Relaxed surfaces of Ba3Sc2O6 (I4/mmm)

Miller indices refer to the conventional cell with roughly a = 4.2 Å, c = 21.6 Å. A slab's termination, or an adsorbate's site, needn't be the most stable one. Unless it was free, the lattice is the bulk crystal's, which may come from another functional.

A (001) slab (6 Ba, 12 O and 4 Sc atoms), relaxed in r2SCAN with the first 12 atoms held:
22
Lattice="4.1494 0 0 0 4.1494 0 0 0 34.8265" pbc="T T F"
Ba 2.075 2.075 12.059
O 2.075 0 13.891
O 0 2.075 13.891
Sc 0 0 14.262
Ba 2.075 2.075 15.95
O 0 0 16.218
O 2.075 2.075 18.608
Ba 0 0 18.876
Sc 2.075 2.075 20.564
O 2.075 0 20.935
O 0 2.075 20.935
Ba 0 0 22.767
O 0 0 7.936
Ba 2.075 2.075 8.186
Sc 0 0 9.858
O 2.075 0 10.22
O 0 2.075 10.22
O 2.075 0 24.606
O 0 2.075 24.606
Sc 2.075 2.075 24.969
Ba 0 0 26.641
O 2.075 2.075 26.89
